Relaxed crystal structures

MnPd (P4/mmm), relaxed in revTPSS:
{"group": "P4/mmm", "cell": {"a": 2.781, "c": 3.67}, "sites": [["Mn", "1a", 0, 0, 0], ["Pd", "1d", 0.5, 0.5, 0.5]]}

MnOs (Pmma), relaxed in r2SCAN:
{"group": "Pmma", "cell": {"a": 4.313, "b": 2.738, "c": 4.55}, "sites": [["Mn", "2e", 0.25, 0, 0.1728], ["Os", "2f", 0.25, 0.5, 0.6639]]}

MnOs (Pm-3m), relaxed in r2SCAN:
{"group": "Pm-3m", "cell": {"a": 2.997}, "sites": [["Mn", "1a", 0, 0, 0], ["Os", "1b", 0.5, 0.5, 0.5]]}
